Relaxed surfaces of Cu3N6Ac2Sr4Ba6O6 (Immm)

Miller indices refer to the conventional cell with roughly a = 3.8 Å, b = 11.5 Å, c = 23.8 Å. A slab's termination, or an adsorbate's site, needn't be the most stable one. Unless it was free, the lattice is the bulk crystal's, which may come from another functional.

A (001) slab with Ba12O10 beyond the crystal's formula (4 Ac, 24 Ba, 6 Cu, 12 N, 22 O and 8 Sr atoms), relaxed in PBEsol:
76
Lattice="3.8498 0 0 0 23.0532 0 0 0 30.8785" pbc="T T F"
Ba 1.925 9.22 8.008
Ba 1.925 13.833 8.008
O 0 7.63 8.195
O 0 15.423 8.195
Ba 1.925 1.84 8.263
Ba 1.925 5.57 8.267
Ba 1.925 17.483 8.267
Ba 1.925 21.214 8.263
O 0 0 8.377
O 0 3.846 8.352
O 0 19.207 8.352
O 1.925 9.595 10.487
O 1.925 13.458 10.487
O 1.925 1.894 10.859
Ba 0 7.745 10.915
Ba 0 11.527 10.861
Ba 0 15.309 10.915
O 1.925 21.159 10.859
Ba 0 3.72 11.007
O 1.925 5.751 11.006
O 1.925 17.302 11.006
Ba 0 19.333 11.007
Ba 0 0 11.086
N 0 11.527 13.388
Ac 1.925 5.778 13.504
N 0 7.646 13.534
Sr 1.925 9.669 13.514
Sr 1.925 13.385 13.514
N 0 15.407 13.534
Ac 1.925 17.275 13.504
Sr 1.925 1.873 13.644
Sr 1.925 21.18 13.644
N 0 3.921 13.652
N 0 19.132 13.652
N 0 0 13.775
Cu 0 11.527 15.272
Cu 0 7.629 15.388
Cu 0 15.424 15.388
Cu 0 3.897 15.491
Cu 0 19.156 15.491
Cu 0 0 15.607
N 0 11.527 17.103
N 0 7.606 17.227
Sr 1.925 9.653 17.235
Sr 1.925 13.4 17.235
N 0 15.447 17.227
N 0 3.88 17.345
N 0 19.173 17.345
Sr 1.925 1.858 17.364
Ac 1.925 5.749 17.374
Ac 1.925 17.305 17.374
Sr 1.925 21.195 17.364
N 0 0 17.491
Ba 0 11.527 19.793
O 1.925 5.776 19.872
Ba 0 7.806 19.871
Ba 0 15.247 19.871
O 1.925 17.278 19.872
Ba 0 0 20.018
Ba 0 3.782 19.964
O 1.925 9.632 20.019
O 1.925 13.421 20.019
Ba 0 19.271 19.964
O 1.925 1.932 20.392
O 1.925 21.121 20.392
O 0 7.681 22.527
O 0 11.527 22.502
O 0 15.373 22.527
Ba 1.925 5.956 22.611
Ba 1.925 9.687 22.615
Ba 1.925 13.366 22.615
Ba 1.925 17.097 22.611
O 0 3.897 22.683
O 0 19.156 22.683
Ba 1.925 2.307 22.87
Ba 1.925 20.746 22.87

A (001) slab with Ba8O6 beyond the crystal's formula (4 Ac, 20 Ba, 6 Cu, 12 N, 18 O and 8 Sr atoms), relaxed in PBEsol:
68
Lattice="3.8498 0 0 0 23.0532 0 0 0 30.8785" pbc="T T F"
Ba 1.925 9.347 8.094
Ba 1.925 21.432 8.124
Ba 1.925 1.997 8.195
O 0 23.005 8.216
O 0 3.887 8.321
Ba 1.925 5.685 8.323
O 0 7.76 8.251
O 1.925 9.647 10.535
O 1.925 21.095 10.57
O 1.925 1.886 10.714
Ba 0 19.148 10.942
Ba 0 3.724 11.001
O 1.925 5.774 10.971
Ba 0 7.834 10.973
Ba 0 11.678 11.005
Ba 0 15.305 10.956
Ba 0 23.01 11.012
O 1.925 13.523 11.21
O 1.925 17.259 11.29
Ac 1.925 5.775 13.497
N 0 11.462 13.539
N 0 19.232 13.497
N 0 0.018 13.628
Sr 1.925 1.859 13.599
N 0 3.911 13.61
N 0 7.614 13.577
Sr 1.925 9.68 13.58
Sr 1.925 13.416 13.605
Ac 1.925 17.289 13.606
Sr 1.925 21.169 13.581
N 0 15.45 13.664
Cu 0 7.611 15.426
Cu 0 11.481 15.403
Cu 0 19.229 15.374
Cu 0 0.045 15.475
Cu 0 3.915 15.453
Cu 0 15.35 15.504
N 0 19.129 17.215
N 0 0.065 17.34
Sr 1.925 1.846 17.298
N 0 3.912 17.302
N 0 7.616 17.268
Sr 1.925 9.668 17.279
N 0 11.508 17.251
Sr 1.925 13.411 17.298
Ac 1.925 17.291 17.272
Sr 1.925 21.164 17.274
Ac 1.925 5.751 17.382
N 0 15.348 17.382
O 1.925 17.32 19.589
O 1.925 21.057 19.669
Ba 0 3.693 19.906
O 1.925 5.752 19.907
Ba 0 7.803 19.877
Ba 0 11.57 19.867
Ba 0 15.431 19.937
Ba 0 19.275 19.923
Ba 0 22.902 19.873
O 1.925 9.641 20.165
O 1.925 1.88 20.344
O 1.925 13.485 20.309
O 0 3.767 22.627
Ba 1.925 5.842 22.556
O 0 7.639 22.557
Ba 1.925 9.53 22.684
O 0 11.574 22.662
Ba 1.925 2.18 22.784
Ba 1.925 13.148 22.755

A (001) slab with Ba10O8 beyond the crystal's formula (4 Ac, 22 Ba, 6 Cu, 12 N, 20 O and 8 Sr atoms), relaxed in PBEsol:
72
Lattice="3.8498 0 0 0 23.0532 0 0 0 30.8785" pbc="T T F"
Ba 1.925 9.345 8.062
Ba 1.925 1.917 8.209
O 0 7.773 8.209
Ba 1.925 21.292 8.219
O 0 3.911 8.316
Ba 1.925 5.654 8.285
Ba 1.925 17.557 8.346
O 0 19.07 8.348
O 0 23.044 8.284
O 1.925 9.633 10.492
O 1.925 21.173 10.748
O 1.925 1.929 10.761
Ba 0 7.81 10.941
O 1.925 17.316 10.924
Ba 0 0.04 11.038
Ba 0 3.758 10.987
O 1.925 5.791 10.971
Ba 0 11.619 10.973
Ba 0 15.165 10.95
Ba 0 19.384 11.04
O 1.925 13.461 11.211
Ac 1.925 5.785 13.499
N 0 11.457 13.504
N 0 15.483 13.518
Ac 1.925 17.282 13.466
Sr 1.925 1.894 13.613
N 0 3.912 13.623
N 0 7.617 13.558
Sr 1.925 9.664 13.569
Sr 1.925 13.386 13.593
N 0 0.012 13.672
N 0 19.171 13.656
Sr 1.925 21.217 13.658
Cu 0 7.615 15.413
Cu 0 11.471 15.365
Cu 0 15.463 15.382
Cu 0 0.055 15.513
Cu 0 3.912 15.466
Cu 0 19.117 15.496
N 0 11.515 17.207
Sr 1.925 13.363 17.221
N 0 15.409 17.222
Sr 1.925 1.863 17.309
N 0 3.909 17.321
N 0 7.615 17.256
Sr 1.925 9.633 17.266
Sr 1.925 21.193 17.286
N 0 0.07 17.375
Ac 1.925 5.742 17.379
Ac 1.925 17.298 17.412
N 0 19.097 17.361
O 1.925 21.118 19.668
Ba 0 11.486 19.84
Ba 0 15.196 19.839
Ba 0 3.717 19.938
O 1.925 5.735 19.907
Ba 0 7.769 19.892
Ba 0 19.415 19.928
Ba 0 22.961 19.905
O 1.925 17.264 19.955
O 1.925 9.598 20.118
O 1.925 13.406 20.131
O 1.925 1.894 20.386
O 0 15.51 22.531
Ba 1.925 17.023 22.532
Ba 1.925 5.873 22.594
O 0 7.616 22.563
O 0 11.535 22.595
O 0 3.754 22.67
Ba 1.925 9.609 22.669
Ba 1.925 13.288 22.66
Ba 1.925 2.181 22.817

A (001) slab with Ac2Ba6Cu3N6Sr4O4 beyond the crystal's formula (8 Ac, 24 Ba, 12 Cu, 24 N, 22 O and 16 Sr atoms), relaxed in PBEsol:
106
Lattice="7.6997 0 0 0 11.5266 0 0 0 36.6791" pbc="T T F"
Ba 3.954 3.87 7.982
Ba 7.594 3.87 7.982
Ba 0.018 7.766 8.005
Ba 3.83 7.766 8.005
O 5.774 1.964 8.144
Ba 3.936 11.43 8.067
Ba 7.612 11.43 8.066
O 1.924 5.77 8.245
O 1.924 9.591 8.167
O 5.774 9.681 8.185
O 5.774 5.669 8.264
N 0.016 3.872 10.506
N 3.832 3.872 10.506
N 3.868 7.622 10.542
N 7.68 7.622 10.542
N 0.022 0.02 10.587
N 3.827 0.02 10.589
Sr 5.774 1.89 10.569
Ac 1.924 5.751 10.581
Ac 5.774 5.765 10.65
Sr 1.924 9.643 10.597
Sr 5.774 9.636 10.653
Sr 1.925 1.867 10.812
Cu 0.008 0.011 12.442
Cu 3.841 0.012 12.443
Cu 0.005 3.855 12.385
Cu 3.844 3.855 12.385
Cu 3.853 7.654 12.407
Cu 7.696 7.654 12.407
N 3.855 3.911 14.208
N 7.695 3.91 14.209
N 3.852 7.616 14.236
N 7.698 7.617 14.236
N 0 0.002 14.275
N 3.85 0.003 14.277
Sr 5.775 1.881 14.326
Ac 1.925 5.765 14.332
Sr 1.925 9.651 14.333
Sr 1.924 1.881 14.396
Ac 5.775 5.767 14.367
Sr 5.774 9.644 14.35
O 1.925 5.757 16.702
O 5.777 5.762 16.732
O 1.924 1.948 16.898
O 5.775 1.95 16.886
O 1.926 9.591 16.881
O 5.773 9.585 16.882
Ba 3.857 11.521 16.87
Ba 7.693 11.52 16.873
Ba 3.852 3.794 16.972
Ba 7.697 3.794 16.973
Ba 0.007 7.743 16.964
Ba 3.842 7.74 16.964
Ba 1.922 1.969 19.708
Ba 5.778 1.969 19.706
Ba 5.768 9.547 19.716
Ba 1.932 9.55 19.715
O 0 3.814 19.793
O 3.851 3.815 19.781
Ba 1.918 5.769 19.809
Ba 5.781 5.77 19.807
O 0.002 7.705 19.797
O 3.848 7.699 19.798
O 7.697 0.001 19.947
O 3.85 0.006 19.977
Sr 3.851 3.882 22.284
Sr 0.001 7.646 22.329
Sr 3.85 7.639 22.346
Ac 0 11.523 22.312
Ac 3.85 11.525 22.347
Sr 0 3.882 22.353
N 1.925 5.76 22.402
N 5.775 5.761 22.404
N 1.923 9.674 22.443
N 5.776 9.673 22.443
N 1.92 1.852 22.471
N 5.78 1.853 22.47
Cu 1.934 5.752 24.236
Cu 5.767 5.752 24.237
Cu 1.93 1.909 24.294
Cu 5.77 1.909 24.294
Cu 1.922 9.636 24.272
Cu 5.778 9.636 24.272
Sr 3.85 3.897 25.867
Sr 0 7.654 26.026
Ac 0.001 11.525 26.029
Ac 3.851 0.012 26.098
Sr 0 3.873 26.11
N 1.947 5.743 26.09
N 5.753 5.743 26.092
Sr 3.85 7.647 26.082
N 1.907 9.668 26.137
N 5.794 9.668 26.137
N 1.943 1.891 26.173
N 5.758 1.891 26.173
O 0.001 0.094 28.415
O 3.851 11.52 28.434
O 0.001 3.799 28.535
O 0.001 7.608 28.494
O 3.85 7.698 28.512
Ba 1.838 5.86 28.612
Ba 5.863 5.86 28.613
Ba 1.82 1.893 28.697
Ba 5.881 1.893 28.697
Ba 1.945 9.524 28.674
Ba 5.756 9.524 28.674

A (001) slab (2 Ac, 6 Ba, 3 Cu, 6 N, 6 O and 4 Sr atoms), relaxed in PBEsol:
27
Lattice="3.8498 0 0 0 11.5266 0 0 0 24.8686" pbc="T T F"
Ba 0 0 8.026
Ba 0 3.746 7.963
Ba 0 7.781 7.963
O 1.925 1.95 8.158
O 1.925 5.763 8.239
O 1.925 9.576 8.158
N 0 0 10.609
Sr 1.925 1.883 10.576
N 0 3.9 10.597
Ac 1.925 5.763 10.555
N 0 7.626 10.597
Sr 1.925 9.644 10.576
Cu 0 0 12.434
Cu 0 3.858 12.434
Cu 0 7.668 12.434
N 0 0 14.259
Sr 1.925 1.883 14.293
N 0 3.9 14.272
Ac 1.925 5.763 14.313
N 0 7.626 14.272
Sr 1.925 9.644 14.293
O 1.925 5.763 16.63
O 1.925 1.95 16.711
O 1.925 9.576 16.711
Ba 0 0 16.843
Ba 0 3.746 16.906
Ba 0 7.781 16.906

A (001) slab with Ac2Ba6Cu3N4Sr4O4 beyond the crystal's formula (8 Ac, 24 Ba, 12 Cu, 22 N, 22 O and 16 Sr atoms), relaxed in PBEsol:
104
Lattice="3.8498 0 0 0 23.0532 0 0 0 36.6791" pbc="T T F"
Ba 0 0.055 7.904
Ba 0 15.672 7.882
Ba 0 7.624 8.02
Ba 0 11.199 8
Ba 0 19.411 8.008
Ba 0 3.768 8.054
O 1.925 9.565 8.159
O 1.925 17.323 8.225
O 1.925 1.798 8.3
O 1.925 5.692 8.319
O 1.925 21.249 8.278
N 0 15.452 10.372
N 0 7.596 10.541
N 0 11.554 10.485
N 0 19.219 10.517
N 0 3.818 10.586
Sr 1.925 9.616 10.628
Sr 1.925 13.382 10.621
Ac 1.925 17.278 10.625
Sr 1.925 2.036 10.69
Ac 1.925 5.777 10.673
Sr 1.925 21.028 10.671
Cu 0 15.388 12.282
Cu 0 7.646 12.422
Cu 0 11.556 12.367
Cu 0 19.196 12.406
Cu 0 3.846 12.47
Cu 0 23.051 12.517
N 0 15.456 14.094
N 0 7.614 14.248
N 0 11.533 14.208
N 0 19.133 14.223
N 0 0.004 14.348
N 0 3.909 14.295
Sr 1.925 9.649 14.318
Sr 1.925 13.391 14.289
Ac 1.925 17.286 14.333
Sr 1.925 1.888 14.412
Ac 1.925 5.767 14.392
Sr 1.925 21.188 14.378
O 1.925 17.276 16.702
O 1.925 5.769 16.765
Ba 0 11.518 16.817
O 1.925 13.486 16.82
Ba 0 0.008 16.943
O 1.925 9.603 16.864
Ba 0 15.293 16.93
O 1.925 21.105 16.91
O 1.925 1.938 16.967
Ba 0 3.813 17.013
Ba 0 7.753 16.972
Ba 0 19.262 16.961
Ba 1.925 1.996 19.75
Ba 1.925 9.537 19.707
Ba 1.925 13.477 19.666
O 0 15.352 19.712
Ba 1.925 17.282 19.736
Ba 1.925 21.081 19.718
O 0 7.687 19.815
O 0 19.238 19.769
O 0 3.804 19.859
Ba 1.925 5.772 19.862
O 0 11.521 19.914
O 0 0.014 19.977
Ac 0 0.004 22.347
Ac 0 11.523 22.288
Sr 0 15.401 22.267
N 1.925 17.286 22.331
Sr 0 19.155 22.301
Sr 0 3.898 22.39
Sr 0 7.641 22.361
N 1.925 9.676 22.431
N 1.925 13.381 22.384
N 1.925 5.757 22.471
N 1.925 21.21 22.456
N 1.925 1.834 22.585
Cu 1.925 13.444 24.209
Cu 1.925 17.293 24.162
Cu 1.925 5.734 24.312
Cu 1.925 9.644 24.257
Cu 1.925 21.147 24.273
Cu 1.925 1.902 24.398
Ac 0 11.513 26.006
Sr 0 15.254 25.989
Sr 0 19.315 26.008
Ac 0 0.012 26.054
Sr 0 3.908 26.058
Sr 0 7.674 26.051
N 1.925 9.694 26.138
N 1.925 13.472 26.093
N 1.925 5.736 26.194
N 1.925 21.124 26.162
N 1.925 1.838 26.308
O 0 11.598 28.361
O 0 15.491 28.38
O 0 19.094 28.402
O 0 7.725 28.52
O 0 23.02 28.454
Ba 1.925 13.522 28.625
Ba 1.925 6.091 28.679
Ba 1.925 9.666 28.659
Ba 1.925 20.932 28.671
Ba 1.925 1.617 28.798
Ba 1.925 17.235 28.775

A (001) slab with Ba4O2 beyond the crystal's formula (4 Ac, 16 Ba, 6 Cu, 12 N, 14 O and 8 Sr atoms), relaxed in PBEsol:
60
Lattice="3.8498 0 0 0 23.0532 0 0 0 30.8785" pbc="T T F"
O 0 0 8.1
Ba 1.925 1.751 8.085
Ba 1.925 21.302 8.085
O 1.925 1.942 10.461
O 1.925 21.111 10.461
Ba 0 0 10.948
Ba 0 3.947 10.937
Ba 0 19.107 10.937
Ba 0 7.82 11.008
Ba 0 15.233 11.008
Ba 0 11.527 11.106
O 1.925 9.583 11.24
O 1.925 13.471 11.24
O 1.925 5.8 11.292
O 1.925 17.253 11.292
N 0 0 13.498
Sr 1.925 1.875 13.543
N 0 3.826 13.474
N 0 19.228 13.474
Sr 1.925 21.178 13.543
Ac 1.925 5.767 13.61
Sr 1.925 9.657 13.645
Sr 1.925 13.396 13.645
Ac 1.925 17.287 13.61
N 0 7.593 13.688
N 0 11.527 13.692
N 0 15.46 13.688
Cu 0 0 15.353
Cu 0 3.826 15.351
Cu 0 19.227 15.351
Cu 0 7.701 15.527
Cu 0 11.527 15.525
Cu 0 15.352 15.527
N 0 0 17.186
Sr 1.925 1.87 17.233
N 0 3.934 17.19
N 0 19.119 17.19
Sr 1.925 21.183 17.233
Ac 1.925 5.76 17.268
Sr 1.925 9.652 17.336
Sr 1.925 13.401 17.336
Ac 1.925 17.293 17.268
N 0 7.701 17.405
N 0 11.527 17.381
N 0 15.352 17.405
O 1.925 1.944 19.639
O 1.925 5.727 19.586
O 1.925 17.326 19.586
O 1.925 21.109 19.639
Ba 0 0 19.772
Ba 0 3.707 19.871
Ba 0 7.58 19.942
Ba 0 11.527 19.93
Ba 0 15.473 19.942
Ba 0 19.346 19.871
O 1.925 9.585 20.417
O 1.925 13.469 20.417
Ba 1.925 9.775 22.793
O 0 11.527 22.779
Ba 1.925 13.278 22.793

A (001) slab with Ac2Ba6Cu3N6Sr4O4 beyond the crystal's formula (4 Ac, 12 Ba, 6 Cu, 12 N, 10 O and 8 Sr atoms), relaxed in PBEsol:
52
Lattice="3.8498 0 0 0 11.5266 0 0 0 36.6791" pbc="T T F"
Ba 0 4.083 7.969
Ba 0 7.752 8.052
Ba 0 11.269 8.068
O 1.925 9.623 8.204
O 1.925 5.732 8.279
N 0 3.872 10.446
N 0 0.021 10.549
N 0 7.61 10.543
Sr 1.925 1.868 10.706
Ac 1.925 5.761 10.686
Sr 1.925 9.634 10.68
Cu 0 0.025 12.428
Cu 0 3.84 12.353
Cu 0 7.651 12.423
N 0 3.921 14.169
N 0 7.608 14.245
N 0 0.005 14.269
Sr 1.925 1.875 14.356
Ac 1.925 5.763 14.369
Sr 1.925 9.656 14.352
O 1.925 5.752 16.738
O 1.925 1.957 16.899
O 1.925 9.59 16.89
Ba 0 11.523 16.864
Ba 0 3.793 16.979
Ba 0 7.743 16.972
Ba 1.925 1.971 19.701
Ba 1.925 9.547 19.707
O 0 3.806 19.78
Ba 1.925 5.767 19.815
O 0 7.7 19.789
O 0 0.011 19.942
Ac 0 0 22.31
Sr 0 3.888 22.323
Sr 0 7.634 22.327
N 1.925 5.758 22.411
N 1.925 9.681 22.434
N 1.925 1.843 22.51
Cu 1.925 1.923 24.326
Cu 1.925 5.738 24.251
Cu 1.925 9.639 24.256
Ac 0 0.002 25.994
Sr 0 3.895 25.973
Sr 0 7.655 25.999
N 1.925 5.742 26.13
N 1.925 9.68 26.136
N 1.925 1.892 26.233
O 0 0.031 28.4
O 0 7.667 28.476
Ba 1.925 6.02 28.611
Ba 1.925 9.538 28.627
Ba 1.925 1.68 28.711

A (001) slab with Ba6O4 beyond the crystal's formula (4 Ac, 18 Ba, 6 Cu, 12 N, 16 O and 8 Sr atoms), relaxed in PBEsol:
64
Lattice="3.8498 0 0 0 23.0532 0 0 0 30.5561" pbc="T T F"
Ba 0 3.604 7.947
Ba 0 19.449 7.947
O 1.925 1.961 8.109
O 1.925 21.092 8.109
Ba 0 0 8.201
O 0 3.863 10.365
O 0 19.19 10.365
O 0 0 10.775
Ba 1.925 2.09 10.842
Ba 1.925 9.563 10.802
Ba 1.925 13.49 10.802
Ba 1.925 20.964 10.842
Ba 1.925 5.94 10.868
Ba 1.925 17.113 10.868
O 0 7.728 11.047
O 0 15.326 11.047
O 0 11.527 11.094
Ac 0 0 13.33
N 1.925 1.843 13.431
Sr 0 3.917 13.443
N 1.925 5.683 13.417
N 1.925 9.65 13.428
Ac 0 11.527 13.419
N 1.925 13.403 13.428
N 1.925 17.37 13.417
Sr 0 19.136 13.443
N 1.925 21.21 13.431
Sr 0 7.67 13.452
Sr 0 15.383 13.452
Cu 1.925 1.835 15.278
Cu 1.925 5.677 15.278
Cu 1.925 9.622 15.278
Cu 1.925 13.431 15.278
Cu 1.925 17.377 15.278
Cu 1.925 21.218 15.278
N 1.925 1.843 17.125
Sr 0 3.917 17.114
N 1.925 5.683 17.139
Sr 0 7.67 17.105
N 1.925 9.65 17.128
Ac 0 11.527 17.137
N 1.925 13.403 17.128
Sr 0 15.383 17.105
N 1.925 17.37 17.139
Sr 0 19.136 17.114
N 1.925 21.21 17.125
Ac 0 0 17.226
O 0 7.728 19.509
O 0 11.527 19.462
O 0 15.326 19.509
Ba 1.925 2.09 19.714
Ba 1.925 5.94 19.688
Ba 1.925 17.113 19.688
Ba 1.925 20.964 19.714
O 0 0 19.781
Ba 1.925 9.563 19.754
Ba 1.925 13.49 19.754
O 0 3.863 20.191
O 0 19.19 20.191
Ba 0 0 22.355
O 1.925 1.961 22.448
O 1.925 21.092 22.448
Ba 0 3.604 22.609
Ba 0 19.449 22.609

A (001) slab with Ac2Ba6Cu3N4Sr4O6 beyond the crystal's formula (4 Ac, 12 Ba, 6 Cu, 10 N, 12 O and 8 Sr atoms), relaxed in PBEsol:
52
Lattice="3.8498 0 0 0 11.5266 0 0 0 36.6791" pbc="T T F"
Ba 0 0 7.844
Ba 0 3.778 7.968
Ba 0 7.748 7.968
O 1.925 1.822 8.229
O 1.925 9.704 8.229
O 1.925 5.763 8.257
N 0 3.86 10.507
N 0 7.667 10.507
Sr 1.925 2.041 10.613
Ac 1.925 5.763 10.599
Sr 1.925 9.485 10.613
Cu 0 3.864 12.398
Cu 0 7.662 12.398
Cu 0 0 12.466
N 0 3.914 14.22
N 0 7.612 14.22
N 0 0 14.295
Sr 1.925 1.878 14.345
Sr 1.925 9.649 14.345
Ac 1.925 5.763 14.351
O 1.925 5.763 16.725
Ba 0 0 16.897
O 1.925 1.938 16.89
O 1.925 9.589 16.89
Ba 0 3.786 16.961
Ba 0 7.741 16.961
Ba 1.925 1.977 19.718
Ba 1.925 9.549 19.718
O 0 3.825 19.79
Ba 1.925 5.763 19.782
O 0 7.701 19.79
O 0 0 19.954
Ac 0 0 22.329
Sr 0 3.886 22.334
Sr 0 7.641 22.334
N 1.925 5.763 22.384
N 1.925 1.849 22.459
N 1.925 9.678 22.459
Cu 1.925 5.763 24.213
Cu 1.925 1.899 24.281
Cu 1.925 9.628 24.281
Ac 0 0 26.08
Sr 0 3.722 26.066
Sr 0 7.804 26.066
N 1.925 1.903 26.172
N 1.925 9.623 26.172
O 0 0 28.422
O 0 3.941 28.45
O 0 7.586 28.45
Ba 1.925 1.985 28.711
Ba 1.925 9.542 28.711
Ba 1.925 5.763 28.835
